Relaxed structures: Fm-3m RbBr(110) on Immm RbO(001)

3 cells of RbBr(110) on 4 of RbO(001), with [1-1-2] along [100]; the film is strained by +0.2% and −1.4% in the plane and +0.4% along its normal. The learned potential PET-MAD placed the film on the substrate, for up to three pairs of terminations. DFT then relaxed up to 6 Å on each side of the interface, with the rest of the substrate held and the rest of the film rigid, and the same atoms of each slab alone.

The interface (24 Br, 48 O and 72 Rb atoms), relaxed in r2SCAN+rVV10:
144
Lattice="8.2801 0 0 0 11.9021 0 0 0 53.76" pbc="T T F"
Rb 4.13 5.941 6.75
Rb 8.27 5.941 6.75
Rb 4.13 11.892 6.75
Rb 8.27 11.892 6.75
O 2.062 0.753 8.327
O 6.202 0.753 8.327
O 2.061 5.193 8.331
O 6.201 5.193 8.331
O 2.062 6.704 8.327
O 6.202 6.704 8.327
O 2.061 11.144 8.331
O 6.201 11.144 8.331
Rb 2.069 2.973 9.95
Rb 6.209 2.973 9.95
Rb 2.069 8.924 9.95
Rb 6.209 8.924 9.95
Rb 4.135 0 10.059
Rb 8.275 0 10.059
Rb 4.135 5.951 10.059
Rb 8.275 5.951 10.059
O 4.136 2.219 11.755
O 8.276 2.219 11.755
O -0.001 3.724 11.752
O 4.139 3.724 11.752
O 4.136 8.17 11.755
O 8.276 8.17 11.755
O -0.001 9.675 11.752
O 4.139 9.675 11.752
Rb 0 0 13.527
Rb 4.14 0 13.527
Rb 2.07 2.975 13.463
Rb 6.21 2.975 13.463
Rb 0 5.951 13.527
Rb 4.14 5.951 13.527
Rb 2.07 8.927 13.463
Rb 6.21 8.927 13.463
O 2.07 0.758 15.251
O 6.21 0.758 15.251
O 2.07 5.193 15.251
O 6.21 5.193 15.251
O 2.07 6.709 15.251
O 6.21 6.709 15.251
O 2.07 11.145 15.251
O 6.21 11.145 15.251
Rb 0 0 16.975
Rb 4.14 0 16.975
Rb 2.07 2.975 17.039
Rb 6.21 2.975 17.039
Rb 0 5.951 16.975
Rb 4.14 5.951 16.975
Rb 2.07 8.927 17.039
Rb 6.21 8.927 17.039
O 0 2.218 18.764
O 4.14 2.218 18.764
O 0 3.733 18.764
O 4.14 3.733 18.764
O 0 8.169 18.764
O 4.14 8.169 18.764
O 0 9.684 18.764
O 4.14 9.684 18.764
Rb 2.07 2.975 20.488
Rb 6.21 2.975 20.488
Rb 2.07 8.927 20.488
Rb 6.21 8.927 20.488
Rb 0 0 20.552
Rb 4.14 0 20.552
Rb 0 5.951 20.552
Rb 4.14 5.951 20.552
O 2.075 0.749 22.262
O 6.212 0.749 22.301
O 2.075 5.199 22.292
O 6.213 5.199 22.277
O 2.076 6.699 22.292
O 6.219 6.698 22.279
O 2.078 11.151 22.261
O 6.219 11.152 22.298
Rb 6.098 2.986 23.919
Rb 2.089 8.925 23.949
Rb 6.387 8.913 23.91
Rb 2.116 2.972 23.951
Rb 4.115 0.021 24.083
Rb 4.165 5.922 24.098
Rb 0.001 5.97 24.101
Rb 0.051 11.874 24.081
O 0.031 2.217 25.529
O 4.301 8.182 25.543
O 4.188 9.674 25.527
O 8.185 3.708 25.555
O 3.977 2.216 25.907
O 4.139 3.712 25.94
O 0.086 8.182 25.921
O 0.229 9.681 25.909
Rb 6.299 2.566 27.123
Rb 6.194 9.271 27.12
Rb 1.841 3.304 27.281
Rb 2.373 8.609 27.277
Rb 2.128 0.034 29.744
Rb 4.86 4.1 29.929
Br 2.126 5.986 29.977
Rb 7.682 7.885 29.961
Br 7.723 2.081 30.132
Br 4.817 9.894 30.13
Br 3.5 2.019 32.247
Br 0.756 9.966 32.257
Rb 6.264 0.041 32.357
Rb 0.778 4.03 32.411
Br 6.264 5.987 32.358
Rb 3.475 7.948 32.41
Rb 2.125 0.04 34.8
Br 7.645 2.024 34.8
Rb 4.885 4.007 34.8
Br 2.125 5.991 34.8
Rb 7.645 7.975 34.8
Br 4.885 9.958 34.8
Rb 6.265 0.04 37.234
Br 3.505 2.024 37.234
Rb 0.745 4.007 37.234
Br 6.265 5.991 37.234
Rb 3.505 7.975 37.234
Br 0.745 9.958 37.234
Rb 2.125 0.04 39.667
Br 7.645 2.024 39.667
Rb 4.885 4.007 39.667
Br 2.125 5.991 39.667
Rb 7.645 7.975 39.667
Br 4.885 9.958 39.667
Rb 6.265 0.04 42.101
Br 3.505 2.024 42.101
Rb 0.745 4.007 42.101
Br 6.265 5.991 42.101
Rb 3.505 7.975 42.101
Br 0.745 9.958 42.101
Rb 2.134 0.041 44.57
Br 7.649 2.02 44.576
Rb 4.894 4.008 44.57
Br 2.129 5.987 44.576
Rb 7.654 7.976 44.57
Br 4.889 9.955 44.576
Rb 6.268 0.035 46.898
Br 3.515 2.027 46.912
Rb 0.748 4.003 46.898
Br 6.275 5.995 46.912
Rb 3.508 7.97 46.898
Br 0.755 9.962 46.912

The strained slab of Fm-3m RbBr(110) alone (24 Br and 24 Rb atoms), relaxed in r2SCAN+rVV10:
48
Lattice="8.2801 0 0 0 11.9021 0 0 0 30.24" pbc="T T F"
Br 7.642 2.037 6.648
Br 4.891 9.952 6.648
Rb 2.125 0.041 6.688
Rb 4.889 4.024 6.692
Br 2.127 5.995 6.66
Rb 7.641 7.96 6.694
Rb 6.263 0.043 8.994
Br 3.501 2.025 9.014
Rb 0.746 4.005 9.003
Br 6.262 5.994 9.031
Rb 3.502 7.983 9.005
Br 0.741 9.964 9.016
Rb 2.115 0.047 11.481
Br 7.635 2.03 11.481
Rb 4.875 4.014 11.481
Br 2.115 5.998 11.481
Rb 7.635 7.981 11.481
Br 4.875 9.965 11.481
Rb 6.255 0.047 13.914
Br 3.495 2.03 13.914
Rb 0.735 4.014 13.914
Br 6.255 5.998 13.914
Rb 3.495 7.981 13.914
Br 0.735 9.965 13.914
Rb 2.115 0.047 16.348
Br 7.635 2.03 16.348
Rb 4.875 4.014 16.348
Br 2.115 5.998 16.348
Rb 7.635 7.981 16.348
Br 4.875 9.965 16.348
Rb 6.255 0.047 18.781
Br 3.495 2.03 18.781
Rb 0.735 4.014 18.781
Br 6.255 5.998 18.781
Rb 3.495 7.981 18.781
Br 0.735 9.965 18.781
Rb 2.124 0.048 21.251
Br 7.639 2.027 21.257
Rb 4.884 4.015 21.251
Br 2.119 5.994 21.257
Rb 7.644 7.982 21.251
Br 4.88 9.961 21.257
Rb 6.259 0.042 23.578
Br 3.506 2.034 23.592
Rb 0.739 4.009 23.578
Br 6.266 6.001 23.592
Rb 3.499 7.976 23.578
Br 0.746 9.969 23.592
